Relaxed point defects in Bi14SO24 (Cm)

Each is one defect in a periodic cell, named by the atoms that it adds and removes. Nearby atoms may have rearranged, and its site needn't be the most stable one. Unless it was free, the lattice is the bulk crystal's, which may come from another functional.

O in place of one S atom (Bi28O49S, charge -4), loosely relaxed in r2SCAN:
78
Lattice="-0.0126 8.6251 -6.1659 0.0126 8.6251 6.1659 12.3273 0 -0.0039" pbc="T T T"
Bi 0.339 8.673 -6.102
O 2.582 8.681 -5.911
Bi 8.811 8.597 -5.49
O 0.521 7.283 -4.369
O 5.239 7.843 -4.425
O 0.534 10.061 -4.376
Bi 10.902 5.936 -4.064
Bi 10.911 11.281 -4.077
O 4.851 6.509 -3.971
O 6.621 8.046 -4.021
O 9.12 7.304 -3.724
O 8.972 9.998 -3.713
O 2.651 4.527 -3.171
O 8.949 4.353 -3.106
Bi 7.193 5.778 -2.981
O 8.775 12.905 -2.993
Bi 7.21 11.532 -2.895
Bi 0.849 8.574 -2.524
O 5.708 4.318 -2.072
O 11.185 7.223 -2.086
O 11.161 10.057 -2.136
O 11.922 12.891 -2.063
O 11.839 4.387 -2.045
O 5.751 12.925 -1.985
O 3.068 8.433 -1.918
Bi 9.473 8.664 -1.936
Bi 3.527 6.081 -1.701
Bi 9.713 2.905 -1.585
Bi 3.588 11.51 -1.645
Bi 9.722 14.414 -1.543
O 1.666 2.268 -1.162
O 1.584 15.203 -1.181
O 1.448 6.567 -1.076
O 7.705 2.163 -1.047
O 7.81 10.748 -0.974
O 1.628 10.756 -1.008
O 7.772 15.188 -0.983
O 7.683 6.613 -0.933
Bi 5.82 3.017 -0.461
Bi 11.918 5.695 -0.407
Bi 12.022 11.616 -0.419
Bi 5.823 14.346 -0.393
O 9.74 4.292 0.012
O 3.65 12.858 -0.022
Bi 6.265 8.651 0.071
O 9.831 13.013 0.057
O 3.627 4.634 0.169
O 4.464 7.351 0.233
O 4.443 10.066 0.157
O 10.549 15.813 0.188
O 10.568 1.392 0.28
Bi 2.671 8.736 0.36
Bi 2.279 2.909 0.8
O 9.656 8.639 0.849
Bi 2.305 14.482 0.805
O 0.596 13.158 0.916
O 0.582 4.166 0.954
O 6.726 4.406 1.011
Bi 8.333 5.755 0.951
Bi 8.41 11.588 0.984
O 6.809 12.94 1.04
O 6.65 7.345 1.815
O 6.558 10.027 1.825
Bi 4.472 5.866 1.961
S 10.399 8.7 2.136
Bi 4.619 11.41 2.087
O 2.701 7.111 2.208
O 11.298 7.539 2.243
O 11.167 9.958 2.199
O 2.742 10.275 2.218
O 2.719 4.372 3.095
Bi 1.044 5.708 3.085
Bi 1.105 11.709 3.069
O 9.422 8.668 3.259
Bi 6.699 8.659 3.612
O 4.912 10.091 4.029
O 4.92 7.342 4.124
Bi 3.121 8.646 4.26

O in place of one S atom (Bi28O49S, charge +1, atomic moments summing to 0.9 μB), loosely relaxed in r2SCAN:
78
Lattice="-0.0126 8.6251 -6.1659 0.0126 8.6251 6.1659 12.3273 0 -0.0039" pbc="T T T"
Bi 8.777 8.598 -5.546
O 0.478 7.412 -4.526
O 0.464 10.099 -4.483
Bi 10.967 5.95 -4.233
Bi 10.768 11.378 -4.007
O 8.937 7.23 -3.752
O 8.962 9.958 -3.727
O 4.551 8.823 -3.308
Bi 7.224 5.749 -3.073
O 2.691 12.811 -3.053
O 2.734 4.177 -2.974
O 8.936 12.735 -2.991
Bi 7.252 11.446 -2.894
O 3.42 8.437 -2.67
Bi 0.671 8.689 -2.715
O 5.509 9.293 -2.44
O 11.869 4.543 -2.276
O 11.26 7.366 -2.294
O 5.819 4.027 -2.185
O 11.226 10.076 -2.201
O 11.958 12.88 -2.153
Bi 9.432 8.59 -1.955
O 5.81 12.94 -2.023
Bi 3.55 5.787 -1.667
Bi 9.702 2.932 -1.635
Bi 9.709 14.357 -1.616
Bi 3.579 11.582 -1.503
O 1.951 15.341 -1.18
O 1.631 6.599 -1.139
O 7.794 2.083 -0.983
O 0.901 2.442 -0.962
O 7.787 6.679 -1.047
O 7.756 10.63 -1.008
O 7.733 15.08 -1.031
O 1.708 10.807 -0.751
Bi 12.038 5.741 -0.547
Bi 5.877 2.893 -0.426
Bi 12.082 11.668 -0.412
Bi 5.874 14.217 -0.39
Bi 0.057 0.238 -0.116
O 2.767 0.515 -0.056
O 9.781 4.365 -0.078
O 3.737 4.467 0.018
O 3.85 13.146 -0.045
O 4.367 7.189 0.126
Bi 6.117 8.658 0.051
O 9.845 13.062 0.054
O 10.505 15.934 0.119
O 10.478 1.374 0.23
O 4.302 9.868 0.53
Bi 2.155 2.854 0.743
O 6.653 4.533 0.792
Bi 8.381 5.799 0.799
O 9.587 8.477 0.79
Bi 2.589 8.602 0.815
O 0.617 13.35 0.772
Bi 2.312 14.624 0.846
Bi 8.473 11.488 0.933
O 6.72 12.731 1.012
O 0.694 4.458 1.054
O 5.63 15.269 1.309
Bi 4.76 5.724 1.798
O 6.467 7.299 1.839
O 6.737 10.068 1.881
O 11.354 7.463 2.102
S 10.387 8.574 2.051
O 11.06 9.885 2.104
Bi 4.952 11.422 2.237
O 3.084 7.189 2.457
O 2.321 9.636 2.845
O 8.821 12.908 2.982
Bi 1.1 5.581 3.062
O 9.443 8.462 3.208
Bi 1.006 11.615 3.153
Bi 6.842 8.554 3.599
O 4.945 9.801 3.891
Bi 3.302 8.374 4.292
O 5.069 7.168 4.447

O in place of one S atom (Bi28O49S, charge -1, atomic moments summing to 2.6 μB), loosely relaxed in r2SCAN:
78
Lattice="-0.0126 8.6251 -6.1659 0.0126 8.6251 6.1659 12.3273 0 -0.0039" pbc="T T T"
O 2.658 8.658 -5.984
Bi 8.842 8.648 -5.498
O 6.245 9.306 -4.739
O 0.493 7.315 -4.396
O 0.549 10.011 -4.377
O 5.468 7.201 -4.337
O 5.201 8.538 -4.266
Bi 10.876 5.907 -4.188
Bi 10.91 11.329 -4.058
O 8.989 7.26 -3.724
O 9.071 9.962 -3.706
O 2.718 4.265 -3
O 8.881 4.32 -3.021
O 8.878 12.85 -2.982
Bi 7.247 5.663 -2.898
Bi 7.239 11.534 -2.902
Bi 0.737 8.571 -2.605
O 11.248 7.267 -2.153
O 5.778 4.156 -2.096
O 11.829 4.324 -2.061
O 11.295 9.973 -2.126
O 11.925 12.848 -2.068
O 5.748 12.921 -2.062
O 2.884 8.671 -2.001
Bi 9.484 8.597 -1.939
Bi 3.469 5.865 -1.629
Bi 3.524 11.506 -1.595
Bi 9.715 14.414 -1.576
Bi 9.739 2.86 -1.544
O 1.423 2.169 -1.07
O 1.492 6.494 -1.081
O 1.583 15.135 -1.139
O 7.742 15.191 -1.105
O 7.838 6.541 -0.96
O 7.775 10.726 -0.956
O 7.768 2.068 -0.917
O 1.637 10.831 -0.732
Bi 5.867 2.903 -0.382
Bi 11.934 5.639 -0.426
Bi 11.995 11.617 -0.373
Bi 5.834 14.29 -0.44
Bi 0.257 0.076 -0.011
O 3.651 12.927 -0.03
O 9.797 4.223 0.088
O 3.562 4.603 0.096
Bi 6.186 8.677 0.075
O 9.779 13.112 0.123
O 4.363 7.324 0.194
O 4.373 10.017 0.213
O 10.591 15.86 0.195
O 10.626 1.394 0.251
Bi 2.601 8.738 0.429
Bi 2.241 2.885 0.814
Bi 2.25 14.462 0.785
O 9.601 8.616 0.852
O 0.55 4.161 0.991
O 6.73 4.398 1.019
Bi 8.373 5.718 0.962
Bi 8.38 11.564 0.968
O 0.518 13.208 0.966
O 6.771 12.925 1.078
O 6.578 7.304 1.778
O 6.578 10.002 1.811
Bi 4.568 5.899 1.989
S 10.385 8.63 2.115
O 11.251 7.438 2.178
O 11.188 9.865 2.193
Bi 4.664 11.359 2.229
O 2.773 7.208 2.387
O 2.792 10.018 2.431
O 2.685 4.303 3.054
Bi 1.032 5.65 3.12
Bi 1.038 11.608 3.148
O 9.433 8.598 3.268
Bi 6.8 8.575 3.599
O 4.967 7.267 4.043
O 4.961 9.992 4.049
Bi 3.212 8.57 4.193

O in place of one S atom (Bi28O49S, charge -3, atomic moments summing to 0.9 μB), loosely relaxed in r2SCAN:
78
Lattice="-0.0126 8.6251 -6.1659 0.0126 8.6251 6.1659 12.3273 0 -0.0039" pbc="T T T"
Bi 0.4 8.665 -6.128
O 2.633 8.703 -5.901
Bi 8.873 8.639 -5.528
O 0.534 7.272 -4.388
O 0.562 10.061 -4.379
Bi 10.906 5.954 -4.085
O 4.767 6.81 -4.054
O 5.044 8.164 -4.137
Bi 10.932 11.308 -4.051
O 6.365 8.442 -3.93
O 9.069 7.291 -3.745
O 8.993 9.982 -3.722
O 2.652 4.507 -3.153
O 8.903 4.368 -3.035
O 8.833 12.865 -3.004
Bi 7.248 5.721 -2.924
Bi 7.236 11.519 -2.923
Bi 0.853 8.591 -2.548
O 5.795 4.278 -2.062
O 11.176 7.218 -2.127
O 11.16 10.047 -2.132
O 11.909 12.863 -2.085
O 11.823 4.371 -2.049
O 5.756 12.909 -2.025
O 3.065 8.458 -1.903
Bi 9.469 8.637 -1.944
Bi 3.481 6.043 -1.66
Bi 3.56 11.49 -1.652
Bi 9.75 2.897 -1.559
Bi 9.736 14.391 -1.564
O 1.647 2.246 -1.156
O 1.555 15.208 -1.163
O 1.459 6.545 -1.051
O 7.757 15.163 -1.092
O 7.752 2.118 -0.997
O 1.611 10.735 -1.002
O 7.784 10.735 -0.971
O 7.763 6.547 -0.943
Bi 5.867 2.967 -0.454
Bi 5.851 14.307 -0.452
Bi 11.907 5.676 -0.411
Bi 12.001 11.599 -0.43
O 9.782 4.274 0.047
O 3.657 12.837 -0.031
O 9.824 13.007 0.047
O 3.604 4.652 0.13
Bi 6.242 8.653 0.058
O 4.439 7.332 0.225
O 4.44 10.046 0.172
O 10.538 15.826 0.185
O 10.557 1.404 0.261
Bi 2.656 8.727 0.359
Bi 2.276 2.9 0.797
O 9.645 8.635 0.84
Bi 2.288 14.444 0.791
O 0.587 13.138 0.916
O 0.576 4.166 0.957
O 6.76 4.366 1.022
Bi 8.356 5.727 0.972
Bi 8.396 11.573 0.951
O 6.815 12.949 1.045
O 6.636 7.325 1.792
O 6.57 10.007 1.798
Bi 4.478 5.855 1.954
S 10.397 8.69 2.123
Bi 4.63 11.389 2.082
O 2.712 7.095 2.235
O 11.303 7.532 2.215
O 11.157 9.953 2.192
O 2.757 10.264 2.245
O 2.717 4.358 3.093
Bi 1.049 5.703 3.094
Bi 1.1 11.695 3.079
O 9.428 8.644 3.253
Bi 6.745 8.615 3.594
O 4.946 10.071 4.02
O 4.951 7.324 4.133
Bi 3.163 8.655 4.242

O in place of one S atom (Bi28O49S, charge -5, atomic moments summing to 0.6 μB), loosely relaxed in r2SCAN:
78
Lattice="-0.0126 8.6251 -6.1659 0.0126 8.6251 6.1659 12.3273 0 -0.0039" pbc="T T T"
Bi 0.323 8.677 -6.088
O 2.584 8.678 -5.911
Bi 8.814 8.595 -5.506
O 0.498 7.295 -4.361
O 5.246 7.847 -4.433
O 0.525 10.075 -4.365
Bi 10.914 5.961 -4.075
O 6.64 8.011 -4.064
Bi 10.892 11.281 -4.064
O 4.841 6.512 -3.971
O 9.117 7.292 -3.742
O 8.959 9.984 -3.736
O 2.659 4.51 -3.153
O 8.928 4.334 -3.098
Bi 7.19 5.763 -2.972
O 8.776 12.949 -3.007
Bi 7.162 11.542 -2.909
Bi 0.872 8.591 -2.491
O 5.694 4.338 -2.061
O 11.164 7.218 -2.09
O 11.116 10.069 -2.139
O 11.958 12.849 -2.078
O 11.838 4.38 -2.026
Bi 9.453 8.651 -1.958
O 5.721 12.937 -1.972
O 3.08 8.423 -1.917
Bi 3.541 6.076 -1.698
Bi 3.638 11.525 -1.68
Bi 9.7 2.906 -1.576
Bi 9.715 14.409 -1.568
O 1.682 2.263 -1.161
O 1.616 15.18 -1.181
O 1.449 6.563 -1.071
O 7.698 2.17 -1.015
O 1.613 10.679 -1.032
O 7.748 10.737 -0.966
O 7.789 15.196 -0.994
O 7.704 6.601 -0.933
Bi 5.791 3.022 -0.439
Bi 11.918 5.698 -0.397
Bi 12.042 11.578 -0.424
Bi 5.814 14.355 -0.37
O 9.738 4.294 0.021
O 3.734 12.923 0.015
O 9.815 13.012 0.032
Bi 6.274 8.663 0.076
O 3.657 4.618 0.17
O 4.482 7.337 0.223
O 4.47 10.064 0.165
O 10.574 15.829 0.197
O 10.576 1.398 0.271
Bi 2.675 8.746 0.349
Bi 2.292 2.899 0.823
O 9.653 8.646 0.842
Bi 2.327 14.483 0.815
O 0.638 13.124 0.905
O 0.594 4.19 0.962
O 6.722 4.4 1.03
Bi 8.333 5.75 0.971
Bi 8.406 11.587 0.963
O 6.8 12.933 1.048
O 6.654 7.349 1.835
O 6.571 10.031 1.846
Bi 4.472 5.858 1.956
S 10.392 8.714 2.13
Bi 4.612 11.43 2.077
O 2.697 7.1 2.194
O 11.304 7.563 2.237
O 11.148 9.979 2.195
O 2.73 10.298 2.187
O 2.718 4.369 3.046
Bi 1.044 5.703 3.08
Bi 1.103 11.705 3.078
O 9.416 8.672 3.251
Bi 6.681 8.662 3.627
O 4.889 10.088 4.032
O 4.899 7.35 4.141
Bi 3.1 8.652 4.268

Bi in place of one O atom (Bi29O47S2, charge +1), loosely relaxed in r2SCAN:
78
Lattice="-0.0126 8.6251 -6.1659 0.0126 8.6251 6.1659 12.3273 0 -0.0039" pbc="T T T"
O 3.816 8.603 -5.681
Bi 8.693 8.626 -5.468
O 5.802 7.418 -4.84
O 5.788 9.811 -4.842
S 4.913 8.61 -4.662
O 0.379 7.287 -4.435
O 0.38 9.962 -4.437
Bi 10.777 5.881 -4.065
Bi 10.775 11.37 -4.066
O 8.956 7.275 -3.702
O 8.949 9.977 -3.703
O 8.874 4.441 -2.955
O 8.876 12.805 -2.955
Bi 7.199 5.743 -2.88
Bi 7.2 11.504 -2.884
Bi 0.591 8.625 -2.635
O 5.648 4.257 -2.2
O 5.64 12.99 -2.211
O 11.897 4.369 -2.07
O 11.18 7.27 -2.144
O 11.181 9.978 -2.147
O 11.899 12.885 -2.074
Bi 4.379 8.638 -2.028
Bi 9.423 8.625 -1.907
Bi 9.692 2.874 -1.56
Bi 3.465 5.618 -1.562
Bi 3.469 11.639 -1.56
Bi 9.692 14.375 -1.562
O 1.546 2.08 -0.986
O 7.737 2.117 -1.033
O 1.564 6.471 -1.01
O 1.568 10.785 -1.008
O 7.734 15.128 -1.047
O 1.539 15.169 -0.986
O 7.746 6.513 -0.885
O 7.741 10.741 -0.884
Bi 5.832 3 -0.431
Bi 11.976 5.67 -0.411
Bi 11.976 11.583 -0.413
Bi 5.832 14.248 -0.434
O 9.802 4.156 0.136
O 3.575 4.344 0.062
O 4.428 7.331 0.095
O 4.429 9.928 0.124
O 3.576 12.911 0.065
O 9.805 13.095 0.134
O 10.459 1.344 0.232
Bi 6.45 8.628 0.209
O 10.459 15.905 0.228
Bi 2.654 8.631 0.709
Bi 2.137 2.864 0.917
O 9.538 8.625 0.853
Bi 2.134 14.386 0.92
Bi 8.404 5.673 1.003
Bi 8.403 11.581 1.002
O 0.539 4.223 1.068
O 6.765 4.348 1.115
O 6.763 12.902 1.115
O 0.537 13.024 1.069
O 6.647 7.228 1.949
O 6.645 10.026 1.953
O 11.191 7.408 2.149
S 10.36 8.626 2.099
O 11.203 9.837 2.138
Bi 4.753 5.881 2.229
Bi 4.75 11.366 2.229
O 2.847 7.25 2.4
O 2.836 10.008 2.407
O 2.732 4.445 3.161
Bi 1.017 5.712 3.224
Bi 1.013 11.54 3.226
O 2.719 12.816 3.159
O 9.437 8.635 3.275
Bi 6.834 8.623 3.717
O 4.969 7.246 4.05
O 4.969 10.003 4.054
Bi 3.22 8.626 4.227
Bi 12.243 8.624 6.159

Bi in place of one O atom (Bi29O47S2, charge +3), loosely relaxed in r2SCAN:
78
Lattice="-0.0126 8.6251 -6.1659 0.0126 8.6251 6.1659 12.3273 0 -0.0039" pbc="T T T"
O 3.545 8.529 -5.488
Bi 8.668 8.582 -5.475
O 0.421 9.982 -4.581
O 0.282 7.3 -4.523
S 4.34 8.507 -4.214
O 5.366 9.556 -4.248
Bi 10.775 5.857 -4.091
O 4.967 7.166 -4.072
Bi 10.819 11.292 -4.089
O 8.989 7.268 -3.741
O 8.888 9.959 -3.687
O 8.875 4.372 -3.053
O 3.403 8.712 -3.081
O 2.732 4.269 -3.046
O 2.469 13.04 -2.985
Bi 7.236 5.725 -2.905
O 8.787 12.74 -2.924
Bi 7.289 11.272 -2.789
Bi 0.66 8.557 -2.744
O 11.259 9.932 -2.271
O 11.233 7.192 -2.184
O 5.69 4.324 -2.059
O 11.948 4.349 -2.093
O 11.78 12.735 -2.052
Bi 9.495 8.547 -1.892
Bi 3.544 5.833 -1.731
O 5.679 12.769 -1.711
Bi 9.711 2.861 -1.612
Bi 3.587 11.628 -1.613
Bi 9.548 14.295 -1.541
O 1.59 6.616 -1.229
O 1.8 2.024 -1.071
O 7.699 2.161 -1.109
O 8.067 6.628 -1.084
O 1.316 15.14 -0.989
O 7.82 10.581 -0.867
O 7.64 15.085 -0.927
O 1.639 10.68 -0.793
Bi 12.107 5.686 -0.469
Bi 5.897 3.074 -0.367
Bi 11.931 11.444 -0.366
Bi 5.728 14.285 -0.181
O 9.934 4.209 0.005
Bi 6.126 8.726 0.001
O 3.453 4.598 0.06
O 4.317 10.169 0.08
O 3.572 12.939 0.058
O 9.743 12.993 0.13
O 10.387 15.854 0.145
O 10.391 1.285 0.243
O 4.278 7.481 0.166
Bi 2.547 8.99 0.448
O 6.995 4.609 0.834
Bi 8.736 5.843 0.75
O 9.811 8.734 0.779
Bi 2.118 2.769 0.917
Bi 2.07 14.348 0.872
O 0.546 4.164 0.99
Bi 8.351 11.562 1.031
O 0.495 12.925 1.058
O 6.665 12.912 1.189
O 6.97 7.531 1.628
Bi 3.487 6.009 1.728
O 6.405 10.072 1.794
S 10.483 8.821 2.102
O 11.271 10.083 2.147
Bi 4.637 11.496 2.173
O 11.348 7.651 2.31
O 2.927 9.88 2.403
Bi 6.213 5.711 2.692
O 9.455 8.884 3.183
Bi 1.052 11.594 3.201
Bi 0.712 5.618 3.322
Bi 6.825 8.861 3.566
O 5.007 7.477 3.752
O 4.968 10.202 4.197
Bi 3.314 8.842 4.358
Bi 12.172 8.551 6.057

Bi in place of one O atom (Bi29O47S2, charge +5), loosely relaxed in r2SCAN:
78
Lattice="-0.0126 8.6251 -6.1659 0.0126 8.6251 6.1659 12.3273 0 -0.0039" pbc="T T T"
O 3.481 8.593 -5.532
Bi 8.68 8.573 -5.454
O 0.52 9.97 -4.523
O 0.27 7.304 -4.445
S 4.29 8.58 -4.253
O 5.06 7.319 -4.183
O 5.175 9.752 -4.234
Bi 10.76 5.823 -4.097
Bi 10.686 11.282 -3.989
O 8.99 7.247 -3.695
O 8.881 9.972 -3.653
O 3.325 8.63 -3.124
O 8.901 4.351 -3.029
O 8.93 12.687 -2.967
Bi 7.303 5.716 -2.88
Bi 7.235 11.419 -2.864
Bi 0.636 8.556 -2.712
O 11.22 9.892 -2.259
O 11.872 4.266 -2.158
O 5.677 4.301 -2.052
O 11.201 7.145 -2.126
O 5.833 13.167 -2.105
O 11.853 12.715 -1.992
Bi 3.779 5.709 -1.906
Bi 9.447 8.552 -1.851
Bi 3.559 11.792 -1.691
Bi 9.687 2.8 -1.615
Bi 9.613 14.314 -1.555
O 1.889 1.923 -1.068
O 1.679 6.367 -1.077
O 7.716 2.124 -1.015
O 7.908 6.54 -0.968
O 7.765 15.2 -0.967
O 7.708 10.599 -0.924
O 1.73 10.836 -0.876
O 1.288 15.162 -0.79
Bi 11.809 5.58 -0.543
Bi 5.868 2.966 -0.371
Bi 11.986 11.451 -0.306
Bi 5.838 14.397 -0.328
Bi 12.169 17.157 -0.058
O 9.902 4.202 -0.004
O 3.658 4.57 -0.041
Bi 6.13 8.626 0.038
O 4.436 10.209 -0.022
O 3.681 13.041 0.011
O 9.803 12.955 0.091
O 10.401 15.825 0.17
O 10.412 1.264 0.319
O 4.256 7.482 0.428
Bi 2.65 9.122 0.378
O 0.882 4.269 0.826
O 9.743 8.731 0.783
Bi 2.21 2.56 0.918
Bi 8.544 5.761 0.933
Bi 2.37 5.923 0.926
Bi 8.362 11.512 0.929
O 6.657 12.814 1.021
Bi 2.161 14.333 0.995
O 6.837 4.499 1.127
O 0.592 12.874 1.134
O 6.857 7.241 1.806
O 6.461 9.898 1.8
O 11.357 7.527 2.139
S 10.512 8.731 2.063
O 11.338 9.967 2.132
Bi 4.799 11.448 2.051
Bi 5.285 5.801 2.28
O 2.959 9.926 2.34
O 2.815 12.87 3.056
O 2.568 4.68 3.201
O 9.543 8.743 3.201
Bi 1.091 11.571 3.2
Bi 0.718 5.694 3.562
Bi 6.903 8.669 3.616
O 5.087 7.36 3.908
O 5.032 10.108 4.18
Bi 3.345 8.827 4.303

Bi in place of one O atom (Bi29O47S2, charge -1), loosely relaxed in r2SCAN:
78
Lattice="-0.0126 8.6251 -6.1659 0.0126 8.6251 6.1659 12.3273 0 -0.0039" pbc="T T T"
Bi 12.261 8.622 -6.105
O 4.097 8.63 -5.774
Bi 8.746 8.626 -5.526
O 6.098 7.442 -4.988
O 6.107 9.8 -4.989
S 5.213 8.625 -4.796
O 0.346 7.293 -4.355
O 0.345 9.951 -4.357
Bi 10.779 5.885 -4.023
Bi 10.778 11.365 -4.029
O 8.976 7.293 -3.752
O 8.977 9.963 -3.754
O 2.623 4.235 -3.001
O 8.872 4.469 -2.98
O 8.874 12.785 -2.985
O 2.624 13.014 -2.994
Bi 7.168 5.766 -2.911
Bi 7.171 11.488 -2.916
Bi 0.588 8.624 -2.556
Bi 4.259 8.607 -2.491
O 5.648 4.367 -2.156
O 5.657 12.894 -2.168
O 11.119 7.256 -2.098
O 11.122 9.995 -2.098
O 11.883 4.424 -2.029
O 11.88 12.832 -2.03
Bi 9.378 8.627 -1.92
Bi 9.687 2.921 -1.582
Bi 9.686 14.329 -1.579
Bi 3.447 5.636 -1.46
Bi 3.451 11.605 -1.463
O 7.727 2.176 -1.108
O 7.724 15.073 -1.106
O 1.633 2.14 -0.909
O 7.741 6.535 -0.93
O 1.511 6.573 -0.915
O 1.517 10.681 -0.92
O 7.743 10.719 -0.931
O 1.628 15.115 -0.907
Bi 5.815 3.014 -0.485
Bi 5.813 14.236 -0.488
Bi 11.941 5.703 -0.347
Bi 11.943 11.55 -0.35
O 9.765 4.18 0.121
Bi 6.219 8.623 0.056
O 9.767 13.067 0.12
O 10.512 1.36 0.195
O 10.51 15.891 0.195
O 3.621 4.377 0.32
O 4.359 7.293 0.297
O 4.359 9.958 0.301
O 3.598 12.86 0.313
Bi 2.595 8.624 0.729
O 9.63 8.624 0.793
Bi 8.346 5.712 0.979
Bi 8.342 11.54 0.978
Bi 2.166 2.907 1.058
O 0.531 4.247 1.099
O 6.725 4.366 1.07
O 6.72 12.882 1.067
O 0.525 13.007 1.101
Bi 2.164 14.342 1.058
O 6.624 7.23 1.847
O 6.618 10.018 1.847
Bi 4.666 5.887 2.131
O 11.254 7.412 2.122
S 10.418 8.626 2.057
O 11.262 9.835 2.113
Bi 4.657 11.362 2.127
O 2.749 7.242 2.458
O 2.743 10.01 2.458
O 9.474 8.633 3.209
Bi 1.006 5.716 3.317
Bi 1.004 11.535 3.315
Bi 6.803 8.627 3.601
O 4.978 7.272 3.997
O 4.977 9.982 3.998
Bi 3.236 8.627 4.247

Bi in place of one O atom (Bi29O47S2, charge -3), loosely relaxed in r2SCAN:
78
Lattice="-0.0126 8.6251 -6.1659 0.0126 8.6251 6.1659 12.3273 0 -0.0039" pbc="T T T"
Bi 12.279 8.622 -6.074
O 4.427 8.638 -5.871
Bi 8.764 8.627 -5.548
O 6.42 7.458 -5.074
O 6.407 9.817 -5.044
S 5.477 8.63 -4.793
O 0.318 7.296 -4.292
O 0.321 9.945 -4.292
Bi 10.779 5.867 -3.99
Bi 10.78 11.38 -3.997
O 8.993 7.306 -3.779
O 8.993 9.954 -3.781
O 2.542 4.321 -2.976
O 8.876 4.484 -2.991
O 8.883 12.771 -2.999
O 2.54 12.924 -2.963
Bi 7.154 5.75 -2.94
Bi 7.16 11.507 -2.94
Bi 0.563 8.624 -2.52
Bi 3.746 8.619 -2.546
O 5.644 4.429 -2.064
O 5.658 12.841 -2.072
O 11.841 4.427 -1.996
O 11.038 7.205 -2.047
O 11.043 10.045 -2.049
O 11.839 12.83 -1.995
Bi 9.335 8.628 -1.928
Bi 9.712 2.93 -1.606
Bi 9.715 14.318 -1.605
Bi 3.434 5.65 -1.43
Bi 3.44 11.582 -1.436
O 7.724 2.209 -1.221
O 7.726 15.038 -1.216
O 7.734 6.553 -0.957
O 7.743 10.703 -0.956
O 1.586 2.126 -0.872
O 1.574 15.132 -0.868
O 1.469 6.532 -0.806
O 1.476 10.716 -0.82
Bi 5.844 2.963 -0.485
Bi 5.847 14.293 -0.485
Bi 11.874 5.682 -0.296
Bi 11.879 11.57 -0.299
Bi 6.077 8.62 -0.018
O 9.746 4.176 0.098
O 9.749 13.069 0.098
O 10.554 1.381 0.168
O 10.549 15.874 0.168
Bi 2.52 8.618 0.33
O 3.553 12.854 0.345
O 3.591 4.374 0.363
O 4.353 7.228 0.377
O 4.35 10.013 0.38
O 9.674 8.622 0.793
Bi 8.312 5.731 0.953
Bi 8.309 11.519 0.955
Bi 2.158 2.903 1.101
O 0.483 4.211 1.134
O 6.768 4.303 1.062
O 6.762 12.943 1.061
O 0.471 13.046 1.136
Bi 2.153 14.343 1.1
O 6.648 7.248 1.76
O 6.644 9.998 1.758
Bi 4.594 5.9 2.143
O 11.278 7.408 2.139
S 10.449 8.624 2.062
O 11.294 9.83 2.126
Bi 4.584 11.344 2.139
O 2.761 7.129 2.564
O 2.754 10.12 2.565
O 9.505 8.636 3.21
Bi 1.023 5.752 3.336
Bi 1.021 11.498 3.334
Bi 6.848 8.627 3.525
O 5.051 7.283 3.943
O 5.048 9.969 3.937
Bi 3.288 8.625 4.207

Bi in place of one O atom (Bi29O47S2, charge +2, atomic moments summing to 0.7 μB), loosely relaxed in r2SCAN:
78
Lattice="-0.0126 8.6251 -6.1659 0.0126 8.6251 6.1659 12.3273 0 -0.0039" pbc="T T T"
O 3.479 8.566 -5.452
Bi 8.692 8.576 -5.475
O 0.299 7.306 -4.482
O 0.445 9.975 -4.547
S 4.297 8.53 -4.201
O 5.342 9.563 -4.242
Bi 10.809 5.856 -4.065
O 4.913 7.181 -4.07
Bi 10.803 11.303 -4.072
O 9.003 7.281 -3.733
O 8.888 9.978 -3.686
O 8.898 4.377 -3.039
O 3.388 8.749 -3.044
Bi 7.249 5.716 -2.919
O 8.837 12.738 -2.934
O 2.48 13.094 -2.895
Bi 7.29 11.327 -2.798
Bi 0.664 8.575 -2.716
O 11.247 9.944 -2.254
O 11.231 7.212 -2.164
O 5.708 4.315 -2.103
O 11.921 4.387 -2.094
O 11.779 12.765 -2.03
Bi 9.486 8.55 -1.886
Bi 3.568 5.81 -1.774
O 5.685 12.799 -1.692
Bi 9.722 2.87 -1.599
Bi 3.58 11.656 -1.61
Bi 9.575 14.304 -1.528
O 1.606 6.573 -1.216
O 1.659 1.973 -1.082
O 7.702 2.163 -1.15
O 8.063 6.601 -1.074
O 7.823 10.604 -0.883
O 7.704 15.103 -0.854
O 1.326 15.188 -0.942
O 1.638 10.704 -0.79
Bi 5.838 3.058 -0.408
Bi 12.11 5.693 -0.448
Bi 11.923 11.469 -0.353
Bi 5.774 14.34 -0.182
O 3.577 4.447 -0.096
O 9.896 4.191 0.048
Bi 6.097 8.725 -0.024
O 4.244 7.487 0.139
O 4.325 10.163 0.094
O 3.56 12.937 0.078
O 9.778 12.986 0.125
O 10.413 15.858 0.152
O 10.411 1.293 0.257
Bi 2.53 9.006 0.465
Bi 2.125 2.725 0.848
O 6.903 4.564 0.822
Bi 8.648 5.796 0.786
O 9.872 8.635 0.766
Bi 2.093 14.349 0.912
O 0.577 4.151 0.956
Bi 8.361 11.552 1.025
O 0.472 12.97 1.048
O 6.734 12.927 1.187
Bi 3.3 5.995 1.607
O 6.87 7.529 1.624
O 6.456 10.091 1.737
S 10.521 8.776 2.093
O 11.335 10.02 2.1
Bi 4.65 11.49 2.126
O 11.361 7.603 2.372
O 2.861 10.008 2.375
Bi 6.024 5.753 2.666
O 2.72 12.908 3.075
O 9.48 8.903 3.151
Bi 1.041 11.581 3.202
Bi 0.729 5.659 3.381
Bi 6.88 8.913 3.567
O 5.185 7.421 4.073
O 4.991 10.141 4.05
Bi 3.332 8.686 4.206
Bi 12.215 8.561 6.077
